Relaxed point defects in SnSe (Pnma)

Each is one defect in a periodic cell, named by the atoms that it adds and removes. Nearby atoms may have rearranged, and its site needn't be the most stable one. Unless it was free, the lattice is the bulk crystal's, which may come from another functional.

One interstitial Sn atom (Se48Sn49, charge +4), loosely relaxed in r2SCAN+rVV10:
97
Lattice="0 -4.1532 8.9644 0 -8.3064 -8.9644 24.0599 0 0" pbc="T T T"
Sn 13.34 -7.228 -7.34
Sn 19.524 -7.2 -7.025
Se 16.081 -7.228 -6.907
Se 22.311 -7.264 -6.806
Se 1.88 -9.262 -6.553
Sn 10.755 -9.36 -6.321
Sn 4.612 -9.324 -6.038
Sn 16.377 -5.175 -5.065
Sn 16.393 -9.329 -5.049
Sn 22.703 -5.262 -4.954
Sn 22.732 -9.275 -4.905
Se 13.706 -9.299 -4.675
Se 13.689 -5.15 -4.67
Se 19.992 -9.347 -4.462
Se 10.341 -7.299 -4.512
Se 19.99 -5.224 -4.495
Se 4.052 -7.209 -4.254
Sn 7.655 -7.289 -4.098
Sn 1.342 -7.286 -3.789
Sn 13.351 -3.096 -2.868
Sn 13.352 -7.241 -2.841
Sn 19.542 -7.308 -2.62
Sn 19.482 -3.241 -2.647
Se 22.351 -11.152 -2.351
Se 16.076 -7.227 -2.429
Se 16.089 -3.07 -2.421
Se 8 -9.408 -2.264
Se 22.304 -7.193 -2.25
Se 7.984 -5.218 -2.286
Se 22.292 -3.195 -2.143
Se 1.83 -9.387 -1.993
Se 1.693 -5.185 -1.969
Sn 10.74 -9.332 -1.888
Sn 10.723 -5.215 -1.866
Sn 4.589 -9.128 -1.759
Sn 4.451 -5.149 -1.646
Sn 16.396 -9.327 -0.566
Sn 16.385 -5.2 -0.55
Sn 16.305 -1.024 -0.575
Sn 23.938 -12.188 -0.544
Sn 22.641 -9.134 -0.381
Sn 22.652 -5.336 -0.287
Se 13.702 -9.309 -0.204
Se 13.684 -5.151 -0.209
Se 13.624 -0.992 -0.204
Se 10.421 -11.455 -0.072
Se 10.325 -7.303 -0.053
Se 19.941 -9.3 0.021
Se 10.349 -3.142 -0.047
Sn 22.053 -1.741 0.017
Se 19.908 -5.196 0.064
Se 19.548 -1.097 0.074
Se 4.838 -11.368 0.16
Se 4.028 -7.242 0.209
Se 4.14 -3.062 0.198
Sn 7.629 -7.259 0.32
Sn 7.658 -3.143 0.334
Sn 7.787 -11.418 0.412
Sn 1.324 -7.191 0.582
Sn 1.461 -3.101 0.575
Sn 2.225 -11.261 0.806
Sn 13.316 -7.241 1.609
Sn 13.313 -3.108 1.613
Sn 19.503 -7.3 1.89
Se 16.035 -7.23 2.036
Sn 19.344 -3.28 2.011
Se 16.059 -3.063 2.039
Se 7.949 -9.385 2.175
Se 7.966 -5.227 2.177
Se 8.009 -1.049 2.158
Se 22.267 -7.249 2.314
Se 22.233 -3.1 2.266
Se 1.686 -5.143 2.426
Se 1.698 -9.301 2.463
Sn 10.718 -9.351 2.644
Sn 10.697 -5.213 2.604
Sn 4.426 -5.168 2.784
Sn 4.472 -9.164 2.977
Sn 16.368 -5.194 3.901
Sn 22.644 -5.328 4.215
Se 13.691 -5.153 4.275
Se 10.295 -7.287 4.436
Se 10.362 -3.155 4.441
Se 19.936 -5.193 4.573
Se 4.159 -3.136 4.724
Sn 7.612 -7.303 4.827
Se 3.895 -7.163 4.765
Sn 7.669 -3.091 4.799
Sn 1.464 -3 4.978
Sn 1.185 -7.31 5.198
Sn 13.359 -3.08 6.087
Sn 19.506 -3.115 6.384
Se 16.112 -3.073 6.517
Se 7.845 -5.206 6.658
Se 1.69 -5.123 6.855
Sn 10.711 -5.237 7.099
Sn 4.702 -5.211 7.203

One interstitial Sn atom (Se48Sn49, charge +2), loosely relaxed in r2SCAN+rVV10:
97
Lattice="0 -4.1532 8.9644 0 -8.3064 -8.9644 24.0599 0 0" pbc="T T T"
Sn 13.314 -7.261 -7.26
Sn 19.533 -7.271 -7.243
Se 16.038 -7.248 -6.813
Se 22.218 -7.191 -6.664
Se 1.82 -9.381 -6.565
Sn 10.753 -9.369 -6.267
Sn 4.562 -9.378 -6.137
Sn 16.376 -9.344 -4.962
Sn 16.363 -5.204 -4.961
Sn 22.544 -5.119 -4.855
Sn 22.658 -9.403 -4.81
Se 13.686 -9.32 -4.579
Se 19.903 -9.266 -4.613
Se 13.67 -5.166 -4.578
Se 19.827 -5.139 -4.564
Se 10.374 -7.301 -4.455
Se 4.083 -7.292 -4.32
Sn 7.679 -7.278 -4.071
Sn 1.348 -7.302 -3.916
Sn 13.338 -7.259 -2.759
Sn 13.342 -3.104 -2.762
Sn 19.496 -7.266 -2.699
Sn 19.482 -3.112 -2.708
Se 22.326 -7.161 -2.388
Se 22.338 -3.13 -2.435
Se 16.087 -7.249 -2.322
Se 16.103 -3.092 -2.334
Se 8.007 -9.378 -2.219
Se 8.005 -5.226 -2.224
Se 1.75 -9.409 -2.092
Se 1.725 -5.22 -2.073
Sn 10.736 -9.353 -1.8
Sn 4.5 -9.29 -1.815
Sn 10.727 -5.212 -1.796
Sn 4.469 -5.197 -1.736
Sn 16.383 -9.362 -0.469
Sn 16.408 -5.198 -0.468
Sn 22.736 -5.159 -0.538
Sn 16.397 -1.03 -0.479
Sn 23.332 -11.384 -0.236
Se 19.918 -9.334 -0.23
Sn 22.511 -8.661 -0.169
Sn 22.571 -1.7 -0.162
Se 13.698 -9.315 -0.098
Se 13.716 -5.167 -0.107
Se 20.001 -5.141 -0.101
Se 19.953 -1.054 -0.075
Se 13.707 -1.02 -0.11
Se 10.428 -11.457 0.009
Se 10.363 -7.298 0.024
Se 10.361 -3.147 0.018
Se 4.453 -11.43 0.14
Se 4.094 -7.311 0.099
Se 4.107 -3.144 0.138
Sn 7.743 -11.428 0.406
Sn 7.671 -7.271 0.418
Sn 7.671 -3.127 0.421
Sn 1.419 -7.259 0.501
Sn 1.43 -3.152 0.519
Sn 1.944 -11.401 0.776
Sn 13.34 -7.248 1.716
Sn 19.494 -7.223 1.744
Sn 13.334 -3.106 1.706
Sn 19.52 -3.149 1.815
Se 16.058 -3.086 2.148
Se 8.03 -9.383 2.247
Se 22.261 -7.29 2.155
Se 16.07 -7.239 2.162
Se 22.291 -3.113 2.245
Se 8.034 -1.066 2.249
Se 1.722 -5.236 2.339
Se 8.01 -5.224 2.266
Se 1.813 -9.315 2.427
Sn 10.749 -9.361 2.698
Sn 4.457 -5.204 2.732
Sn 10.737 -5.209 2.694
Sn 4.544 -9.275 2.876
Sn 16.362 -5.179 4.022
Sn 22.562 -5.166 4.221
Se 19.822 -5.266 4.276
Se 13.669 -5.168 4.381
Se 10.368 -7.301 4.512
Se 10.373 -3.148 4.515
Se 4.114 -3.183 4.633
Se 4.056 -7.238 4.684
Sn 7.673 -7.277 4.892
Sn 7.675 -3.115 4.886
Sn 1.417 -3.146 5.042
Sn 1.337 -7.234 5.106
Se 22.255 -3.174 6.162
Sn 13.315 -3.102 6.202
Sn 19.536 -3.095 6.186
Se 16.043 -3.088 6.631
Se 7.988 -5.22 6.73
Se 1.737 -5.172 6.945
Sn 4.5 -5.257 7.172
Sn 10.723 -5.218 7.153

One interstitial Sn atom (Se48Sn49, charge +3, atomic moments summing to 0.7 μB), loosely relaxed in r2SCAN+rVV10:
97
Lattice="0 -4.1532 8.9644 0 -8.3064 -8.9644 24.0599 0 0" pbc="T T T"
Sn 13.324 -7.272 -7.329
Sn 19.534 -7.206 -7.095
Se 16.065 -7.263 -6.902
Se 22.289 -7.164 -6.787
Se 1.857 -9.442 -6.382
Sn 10.759 -9.382 -6.326
Sn 4.643 -9.372 -6.033
Sn 16.363 -9.356 -5.042
Sn 16.397 -5.216 -5.047
Sn 22.67 -5.181 -4.956
Sn 22.609 -9.265 -4.842
Se 13.676 -9.327 -4.662
Se 13.708 -5.18 -4.661
Se 19.854 -9.2 -4.571
Se 10.358 -7.319 -4.518
Se 19.987 -5.111 -4.489
Se 4.057 -7.309 -4.178
Sn 7.67 -7.299 -4.125
Sn 1.294 -7.283 -3.815
Sn 13.342 -7.262 -2.838
Sn 13.34 -3.126 -2.843
Sn 19.543 -7.211 -2.632
Sn 19.527 -3.114 -2.648
Se 16.08 -7.261 -2.413
Se 16.076 -3.103 -2.419
Se 7.975 -9.403 -2.278
Se 7.987 -5.245 -2.293
Se 22.337 -7.18 -2.186
Se 22.322 -3.032 -2.18
Se 1.763 -9.499 -2.093
Se 1.702 -5.228 -1.959
Sn 10.727 -9.366 -1.86
Sn 10.718 -5.231 -1.867
Sn 4.556 -9.335 -1.668
Sn 4.459 -5.199 -1.655
Sn 23.972 -11.354 -0.792
Sn 16.361 -9.355 -0.551
Sn 16.39 -5.207 -0.555
Sn 16.36 -1.056 -0.555
Sn 22.673 -5.148 -0.354
Se 13.679 -9.329 -0.179
Se 19.838 -9.316 -0.154
Se 13.698 -5.183 -0.189
Se 13.676 -1.029 -0.191
Se 10.453 -11.482 -0.058
Sn 22.457 -8.877 -0.077
Sn 22.437 -1.385 -0.051
Se 10.35 -7.316 -0.042
Se 19.94 -5.123 -0.004
Se 10.352 -3.17 -0.049
Se 19.808 -0.969 -0.01
Se 4.072 -7.345 0.174
Se 4.092 -3.135 0.241
Sn 7.777 -11.456 0.347
Se 4.565 -11.43 0.318
Sn 7.661 -7.289 0.36
Sn 7.666 -3.153 0.356
Sn 1.397 -7.272 0.575
Sn 1.407 -3.147 0.587
Sn 2.078 -11.419 1.092
Sn 13.329 -7.264 1.638
Sn 13.317 -3.122 1.619
Sn 19.481 -7.239 1.809
Sn 19.457 -3.122 1.865
Se 16.067 -7.257 2.07
Se 22.281 -7.296 2.124
Se 16.045 -3.101 2.06
Se 8.007 -9.411 2.174
Se 7.996 -5.24 2.203
Se 22.259 -3.015 2.24
Se 8.03 -1.089 2.18
Se 1.729 -5.245 2.391
Sn 10.731 -9.379 2.635
Se 1.827 -9.285 2.607
Sn 10.727 -5.232 2.627
Sn 4.477 -5.282 2.8
Sn 4.568 -9.252 3.1
Sn 16.347 -5.201 3.932
Se 13.662 -5.181 4.301
Sn 22.557 -5.054 4.317
Se 10.33 -7.32 4.443
Se 19.827 -5.204 4.37
Se 10.393 -3.169 4.454
Se 4.231 -3.23 4.687
Sn 7.645 -7.309 4.828
Sn 7.695 -3.135 4.814
Se 3.955 -7.204 4.853
Sn 1.546 -3.179 4.908
Sn 1.213 -7.272 5.229
Sn 13.304 -3.11 6.107
Sn 19.367 -3.055 6.214
Se 22.138 -3.033 6.179
Se 16.044 -3.099 6.544
Se 7.938 -5.245 6.657
Se 1.697 -5.099 6.987
Sn 10.708 -5.251 7.089
Sn 4.539 -5.25 7.297

One interstitial Sn atom (Se48Sn49, charge +1, atomic moments summing to 0.6 μB), relaxed in r2SCAN+rVV10:
97
Lattice="0 -4.1532 8.9644 0 -8.3064 -8.9644 24.0599 0 0" pbc="T T T"
Sn 13.32 -7.261 -7.266
Sn 19.566 -7.285 -7.323
Se 16.034 -7.246 -6.814
Se 22.199 -7.231 -6.653
Se 1.845 -9.371 -6.512
Sn 10.765 -9.371 -6.282
Sn 4.556 -9.367 -6.095
Sn 16.384 -9.347 -4.971
Sn 16.373 -5.203 -4.962
Sn 22.533 -5.076 -4.894
Sn 22.613 -9.344 -4.69
Se 19.804 -5.15 -4.651
Se 13.686 -9.324 -4.583
Se 13.668 -5.168 -4.58
Se 19.862 -9.23 -4.542
Se 10.374 -7.304 -4.47
Se 4.081 -7.283 -4.281
Sn 7.678 -7.281 -4.088
Sn 1.334 -7.292 -3.876
Sn 13.334 -7.263 -2.763
Sn 13.328 -3.104 -2.761
Sn 19.507 -3.095 -2.796
Sn 19.531 -7.215 -2.69
Se 22.28 -3.138 -2.643
Se 22.326 -7.081 -2.406
Se 16.075 -7.254 -2.333
Se 16.067 -3.091 -2.337
Se 8.017 -9.38 -2.236
Se 8.006 -5.227 -2.244
Se 1.748 -9.407 -2.059
Se 1.731 -5.207 -2.027
Sn 10.746 -9.356 -1.812
Sn 4.484 -9.291 -1.777
Sn 10.731 -5.212 -1.813
Sn 4.459 -5.2 -1.712
Sn 16.408 -9.359 -0.479
Sn 16.405 -5.195 -0.479
Sn 22.653 -5.059 -0.485
Sn 16.415 -1.036 -0.485
Se 20.013 -9.328 -0.267
Sn 23.232 -11.568 -0.211
Sn 22.667 -8.705 -0.232
Sn 22.617 -1.924 -0.171
Se 13.716 -9.314 -0.101
Se 13.705 -5.173 -0.112
Se 19.945 -5.073 -0.076
Se 20.01 -1.094 -0.118
Se 13.718 -1.019 -0.112
Se 10.429 -11.457 -0.001
Se 10.364 -7.3 0.009
Se 10.372 -3.147 0.002
Se 4.1 -7.309 0.14
Se 4.423 -11.435 0.159
Se 4.164 -3.138 0.172
Sn 7.736 -11.427 0.391
Sn 7.67 -7.276 0.404
Sn 7.677 -3.128 0.402
Sn 1.414 -7.245 0.541
Sn 1.485 -3.147 0.582
Sn 1.885 -11.408 0.766
Sn 13.342 -7.253 1.715
Sn 19.545 -7.254 1.702
Sn 13.329 -3.108 1.7
Sn 19.521 -3.109 1.855
Se 22.278 -7.206 2.078
Se 16.043 -3.095 2.142
Se 8.038 -9.383 2.236
Se 16.062 -7.241 2.158
Se 8.018 -5.225 2.248
Se 8.047 -1.068 2.23
Se 1.806 -9.328 2.445
Se 1.749 -5.233 2.404
Se 22.245 -3.019 2.387
Sn 10.761 -9.362 2.688
Sn 10.745 -5.212 2.682
Sn 4.464 -5.209 2.786
Sn 4.525 -9.287 2.887
Sn 16.371 -5.186 4.015
Se 19.805 -5.224 4.232
Sn 22.567 -5.177 4.204
Se 13.666 -5.169 4.378
Se 10.362 -7.301 4.499
Se 10.368 -3.149 4.5
Se 4.062 -7.258 4.711
Se 4.106 -3.179 4.67
Sn 7.665 -7.277 4.875
Sn 7.67 -3.115 4.872
Sn 1.328 -7.249 5.118
Sn 1.394 -3.145 5.058
Se 22.23 -3.192 6.183
Sn 13.317 -3.106 6.2
Sn 19.534 -3.116 6.215
Se 16.036 -3.088 6.629
Se 7.988 -5.221 6.715
Se 1.724 -5.189 6.951
Sn 10.726 -5.216 7.139
Sn 4.481 -5.245 7.199

Se in place of one Sn atom (Se49Sn47, charge +2), relaxed in r2SCAN+rVV10:
96
Lattice="0 -4.1532 8.9644 0 -8.3064 -8.9644 24.0599 0 0" pbc="T T T"
Sn 19.622 -7.266 -7.172
Sn 13.318 -7.249 -7.245
Se 22.332 -7.252 -6.786
Se 16 -7.243 -6.806
Se 1.748 -9.185 -6.734
Sn 10.709 -9.344 -6.293
Sn 4.467 -9.346 -6.155
Sn 16.397 -9.338 -4.965
Sn 22.71 -9.317 -4.955
Sn 16.397 -5.189 -4.968
Sn 22.747 -5.194 -4.987
Se 13.685 -9.314 -4.572
Se 13.688 -5.174 -4.571
Se 20.024 -9.322 -4.509
Se 10.288 -7.298 -4.463
Se 20.063 -5.165 -4.524
Se 4.024 -7.294 -4.301
Sn 7.605 -7.287 -4.023
Sn 1.284 -7.37 -3.826
Sn 13.34 -3.102 -2.764
Sn 13.346 -7.257 -2.746
Sn 19.662 -7.261 -2.68
Sn 19.678 -3.103 -2.693
Se 22.393 -11.381 -2.26
Se 22.378 -7.253 -2.254
Se 16.043 -7.243 -2.318
Se 16.038 -3.092 -2.324
Se 22.393 -3.088 -2.26
Se 7.99 -9.405 -2.166
Se 8.004 -5.212 -2.226
Se 1.719 -5.21 -2.057
Se 1.809 -9.456 -1.995
Sn 4.554 -9.273 -1.819
Sn 10.734 -9.324 -1.826
Sn 10.753 -5.211 -1.776
Sn 4.452 -5.207 -1.729
Sn 16.404 -9.347 -0.477
Sn 16.404 -5.188 -0.476
Sn 22.688 -5.186 -0.454
Sn 16.396 -1.031 -0.483
Sn 22.735 -9.347 -0.398
Sn 22.757 -1.002 -0.415
Se 10.261 -11.452 -0.058
Se 13.689 -9.318 -0.095
Se 13.69 -5.166 -0.078
Se 13.679 -1.012 -0.091
Se 20.019 -9.314 -0.037
Se 10.31 -7.304 0.037
Se 20.011 -5.162 -0.033
Se 10.317 -3.125 0.015
Se 20.036 -1.016 -0.046
Se 4.97 -11.47 0.127
Se 4.072 -7.331 0.106
Se 4.072 -3.111 0.092
Sn 7.597 -7.212 0.342
Sn 1.318 -7.247 0.374
Sn 1.328 -3.217 0.358
Sn 7.609 -3.164 0.352
Sn 7.646 -11.426 0.45
Se 1.812 -11.445 0.76
Sn 13.325 -7.255 1.734
Sn 13.334 -3.104 1.739
Sn 19.645 -7.27 1.811
Sn 19.655 -3.1 1.803
Se 7.823 -9.412 2.183
Se 16.025 -7.245 2.154
Se 22.366 -7.233 2.201
Se 7.971 -5.213 2.238
Se 16.036 -3.085 2.158
Se 22.378 -3.081 2.211
Se 7.92 -1.013 2.154
Se 1.612 -9.579 2.281
Se 1.68 -5.233 2.263
Sn 10.653 -9.366 2.671
Sn 4.366 -5.182 2.71
Sn 10.7 -5.193 2.668
Sn 4.357 -9.351 2.783
Sn 16.41 -5.19 3.995
Sn 22.745 -5.169 4.004
Se 13.7 -5.165 4.387
Se 20.055 -5.154 4.442
Se 10.289 -7.303 4.476
Se 10.255 -3.115 4.478
Se 3.944 -7.299 4.568
Se 3.91 -3.136 4.55
Sn 7.605 -7.273 4.897
Sn 7.578 -3.107 4.905
Sn 1.235 -7.213 5.124
Sn 1.203 -3.138 5.146
Sn 13.34 -3.103 6.204
Sn 19.67 -3.117 6.296
Se 16.039 -3.086 6.63
Se 7.935 -5.191 6.741
Se 1.739 -5.16 6.947
Sn 4.518 -5.262 7.143
Sn 10.713 -5.237 7.128

Se in place of one Sn atom (Se49Sn47, charge +1, atomic moments summing to 0.7 μB), relaxed in r2SCAN+rVV10:
96
Lattice="0 -4.1532 8.9644 0 -8.3064 -8.9644 24.0599 0 0" pbc="T T T"
Sn 13.289 -7.25 -7.272
Sn 19.597 -7.27 -7.158
Se 15.998 -7.243 -6.821
Se 22.298 -7.249 -6.765
Se 1.728 -9.179 -6.735
Sn 10.688 -9.355 -6.287
Sn 4.468 -9.303 -6.214
Sn 16.402 -9.332 -4.979
Sn 16.4 -5.198 -4.977
Sn 22.725 -5.196 -4.961
Sn 22.7 -9.315 -4.941
Se 13.701 -9.319 -4.574
Se 13.695 -5.171 -4.584
Se 20.013 -9.323 -4.483
Se 10.3 -7.295 -4.466
Se 20.033 -5.162 -4.497
Se 4.014 -7.28 -4.347
Sn 7.615 -7.289 -4.042
Sn 1.294 -7.375 -3.822
Sn 13.344 -7.257 -2.757
Sn 13.334 -3.105 -2.767
Sn 19.652 -7.261 -2.655
Sn 19.667 -3.094 -2.668
Se 16.05 -7.241 -2.326
Se 16.041 -3.095 -2.33
Se 22.383 -3.082 -2.253
Se 22.392 -11.38 -2.247
Se 8.013 -9.399 -2.184
Se 22.369 -7.257 -2.24
Se 7.987 -5.211 -2.24
Se 1.722 -5.214 -2.066
Se 1.806 -9.452 -2.002
Sn 10.754 -9.351 -1.792
Sn 4.567 -9.328 -1.815
Sn 10.72 -5.206 -1.789
Sn 4.457 -5.209 -1.732
Sn 16.412 -9.345 -0.477
Sn 16.403 -5.187 -0.483
Sn 16.413 -1.038 -0.482
Sn 22.722 -9.345 -0.381
Sn 22.685 -5.182 -0.448
Sn 22.758 -1.001 -0.407
Se 13.706 -9.31 -0.106
Se 13.695 -5.169 -0.088
Se 13.708 -1.021 -0.102
Se 4.79 -11.484 0.02
Se 10.453 -11.448 0.006
Se 20.003 -9.313 -0.014
Se 10.314 -7.297 0.033
Se 20.003 -5.16 -0.016
Se 10.325 -3.133 0.019
Se 20.033 -1.015 -0.03
Se 4.069 -7.331 0.108
Se 4.08 -3.114 0.1
Sn 7.694 -11.424 0.357
Sn 1.328 -7.243 0.376
Sn 7.605 -7.242 0.388
Sn 1.345 -3.19 0.359
Sn 7.623 -3.14 0.391
Se 1.592 -11.43 0.777
Sn 13.324 -7.259 1.728
Sn 13.334 -3.104 1.727
Sn 19.632 -7.265 1.83
Sn 19.654 -3.097 1.82
Se 7.852 -9.391 2.224
Se 16.029 -7.244 2.153
Se 22.351 -7.235 2.215
Se 16.04 -3.092 2.159
Se 22.373 -3.082 2.224
Se 7.943 -1.039 2.204
Se 1.576 -9.566 2.291
Se 1.679 -5.223 2.263
Se 7.973 -5.213 2.255
Sn 4.345 -9.382 2.718
Sn 10.623 -9.363 2.664
Sn 4.373 -5.187 2.692
Sn 10.695 -5.201 2.673
Sn 16.414 -5.195 3.995
Sn 22.744 -5.174 4.02
Se 13.71 -5.169 4.38
Se 3.953 -7.341 4.497
Se 10.29 -7.303 4.483
Se 20.05 -5.151 4.463
Se 3.93 -3.111 4.509
Se 10.294 -3.132 4.498
Sn 7.601 -7.259 4.902
Sn 7.604 -3.101 4.895
Sn 1.266 -7.222 5.102
Sn 1.229 -3.13 5.138
Sn 13.353 -3.106 6.204
Sn 19.667 -3.117 6.32
Se 16.057 -3.09 6.636
Se 7.969 -5.188 6.746
Se 1.75 -5.176 6.909
Sn 4.551 -5.231 7.139
Sn 10.73 -5.202 7.163

Sn in place of one Se atom (Se47Sn49, charge -2), relaxed in r2SCAN+rVV10:
96
Lattice="0 -4.1532 8.9644 0 -8.3064 -8.9644 24.0599 0 0" pbc="T T T"
Sn 13.23 -7.253 -7.268
Sn 19.68 -7.274 -7.172
Se 16.011 -7.241 -6.802
Se 22.373 -7.246 -6.789
Sn 4.418 -9.269 -6.423
Sn 10.613 -9.348 -6.267
Sn 16.423 -9.319 -4.958
Sn 22.805 -9.328 -4.972
Sn 16.409 -5.213 -4.942
Sn 22.782 -5.184 -4.947
Se 4.091 -7.256 -4.57
Se 13.717 -9.325 -4.538
Se 20.065 -9.33 -4.523
Se 13.694 -5.169 -4.548
Se 20.041 -5.171 -4.512
Se 10.275 -7.293 -4.44
Sn 1.392 -7.307 -4.05
Sn 7.555 -7.31 -3.985
Sn 13.314 -7.261 -2.729
Sn 19.697 -7.282 -2.677
Sn 13.313 -3.108 -2.72
Sn 19.681 -3.115 -2.671
Se 16.066 -11.403 -2.267
Se 22.387 -7.259 -2.295
Se 16.036 -7.245 -2.293
Se 16.032 -3.096 -2.289
Se 22.368 -3.082 -2.288
Se 1.77 -9.333 -2.188
Se 1.679 -5.25 -2.231
Se 7.964 -5.211 -2.193
Se 7.997 -9.406 -2.147
Sn 4.524 -9.235 -1.789
Sn 4.372 -5.202 -1.769
Sn 10.671 -5.193 -1.76
Sn 10.726 -9.379 -1.728
Sn 22.867 -9.381 -0.466
Sn 16.417 -5.195 -0.458
Sn 22.806 -5.175 -0.502
Sn 22.865 -0.98 -0.46
Sn 16.45 -9.346 -0.432
Sn 16.451 -1.042 -0.43
Se 13.736 -9.305 -0.066
Se 13.737 -1.03 -0.067
Se 20.103 -9.337 -0.036
Se 13.706 -5.173 -0.042
Se 20.069 -5.177 -0.043
Se 4.062 -3.187 0.034
Se 20.093 -1.007 -0.047
Sn 4.425 -11.463 0.117
Se 10.52 -11.441 0.09
Se 10.292 -7.296 0.067
Se 4.028 -7.228 0.101
Se 10.302 -3.13 0.062
Sn 7.505 -11.426 0.394
Sn 7.557 -7.269 0.444
Sn 7.565 -3.11 0.433
Sn 1.513 -11.443 0.458
Sn 1.322 -7.267 0.505
Sn 1.378 -3.119 0.459
Sn 13.313 -7.265 1.781
Sn 19.691 -7.285 1.785
Sn 13.318 -3.1 1.768
Sn 19.694 -3.106 1.778
Se 16.03 -7.246 2.202
Se 22.369 -7.241 2.211
Se 16.033 -3.098 2.201
Se 22.375 -3.099 2.193
Se 1.597 -9.356 2.303
Se 7.828 -9.376 2.295
Se 1.65 -5.198 2.335
Se 7.951 -5.213 2.286
Se 1.675 -1.102 2.302
Se 7.889 -1.06 2.288
Sn 4.339 -9.402 2.509
Sn 10.557 -9.37 2.681
Sn 4.365 -5.204 2.743
Sn 10.662 -5.207 2.723
Sn 16.422 -5.199 4.043
Sn 22.782 -5.174 4.031
Se 13.712 -5.167 4.431
Se 3.969 -7.339 4.461
Se 10.254 -7.31 4.52
Se 20.039 -5.168 4.451
Se 10.311 -3.134 4.532
Se 4.122 -3.223 4.684
Sn 1.332 -7.274 4.928
Sn 7.575 -3.103 4.928
Sn 7.534 -7.23 4.971
Sn 1.44 -3.151 5.026
Sn 13.343 -3.1 6.263
Sn 19.696 -3.11 6.295
Se 22.403 -3.093 6.661
Se 1.711 -5.274 6.812
Se 7.988 -5.191 6.794
Sn 4.501 -5.221 7.041
Sn 10.721 -5.162 7.234

Sn in place of one Se atom (Se47Sn49, charge -1, atomic moments summing to 0.6 μB), relaxed in r2SCAN+rVV10:
96
Lattice="0 -4.1532 8.9644 0 -8.3064 -8.9644 24.0599 0 0" pbc="T T T"
Sn 13.25 -7.255 -7.248
Sn 19.664 -7.272 -7.169
Se 16.005 -7.244 -6.796
Se 22.365 -7.245 -6.779
Sn 4.429 -9.287 -6.436
Sn 10.633 -9.353 -6.249
Sn 16.41 -9.326 -4.954
Sn 22.782 -9.333 -4.968
Sn 16.405 -5.207 -4.942
Sn 22.762 -5.189 -4.937
Se 4.076 -7.265 -4.577
Se 13.706 -9.325 -4.536
Se 20.06 -9.331 -4.525
Se 13.696 -5.17 -4.546
Se 20.041 -5.173 -4.515
Se 10.281 -7.291 -4.433
Sn 1.363 -7.315 -4.04
Sn 7.57 -7.306 -3.988
Sn 13.322 -7.26 -2.725
Sn 19.69 -7.282 -2.679
Sn 13.314 -3.106 -2.727
Sn 19.688 -3.113 -2.672
Se 16.055 -11.4 -2.273
Se 22.389 -7.261 -2.294
Se 16.038 -7.244 -2.291
Se 16.031 -3.096 -2.292
Se 22.388 -3.085 -2.297
Se 7.999 -9.399 -2.151
Se 1.783 -9.341 -2.2
Se 1.717 -5.247 -2.225
Se 7.974 -5.212 -2.191
Sn 4.533 -9.191 -1.819
Sn 4.414 -5.246 -1.764
Sn 10.685 -5.201 -1.751
Sn 10.727 -9.372 -1.733
Sn 22.835 -9.381 -0.457
Sn 16.412 -5.191 -0.456
Sn 22.784 -5.181 -0.501
Sn 16.433 -9.344 -0.436
Sn 16.426 -1.04 -0.434
Sn 22.825 -0.992 -0.446
Se 13.721 -9.311 -0.063
Se 13.711 -1.024 -0.069
Se 20.091 -9.336 -0.033
Se 13.703 -5.174 -0.044
Se 20.065 -5.175 -0.047
Se 4.079 -3.174 -0.005
Se 20.079 -1.01 -0.044
Sn 4.408 -11.39 0.14
Se 10.458 -11.447 0.076
Se 4.036 -7.252 0.11
Se 10.299 -7.299 0.074
Se 10.305 -3.13 0.064
Sn 7.565 -11.436 0.396
Sn 7.574 -7.265 0.435
Sn 7.581 -3.118 0.437
Sn 1.446 -11.448 0.452
Sn 1.316 -7.267 0.496
Sn 1.368 -3.145 0.469
Sn 13.317 -7.264 1.778
Sn 19.689 -7.278 1.789
Sn 13.317 -3.103 1.765
Sn 19.689 -3.112 1.785
Se 16.03 -7.246 2.199
Se 22.376 -7.244 2.211
Se 16.032 -3.095 2.197
Se 22.383 -3.103 2.193
Se 1.603 -9.353 2.306
Se 7.831 -9.383 2.283
Se 1.704 -5.219 2.339
Se 7.96 -5.222 2.296
Se 1.686 -1.1 2.293
Se 7.904 -1.057 2.282
Sn 4.316 -9.401 2.57
Sn 10.576 -9.367 2.688
Sn 4.423 -5.161 2.718
Sn 10.677 -5.204 2.722
Sn 16.416 -5.195 4.039
Sn 22.771 -5.178 4.031
Se 13.709 -5.165 4.428
Se 20.048 -5.166 4.447
Se 10.314 -7.309 4.527
Se 10.308 -3.141 4.542
Se 4.146 -7.286 4.559
Se 4.107 -3.207 4.655
Sn 1.386 -7.294 4.933
Sn 7.595 -7.262 4.926
Sn 7.583 -3.097 4.925
Sn 1.41 -3.126 4.982
Sn 13.339 -3.101 6.26
Sn 19.688 -3.11 6.293
Se 22.398 -3.098 6.672
Se 1.66 -5.262 6.792
Se 7.914 -5.204 6.785
Sn 4.381 -5.22 7.039
Sn 10.679 -5.177 7.223
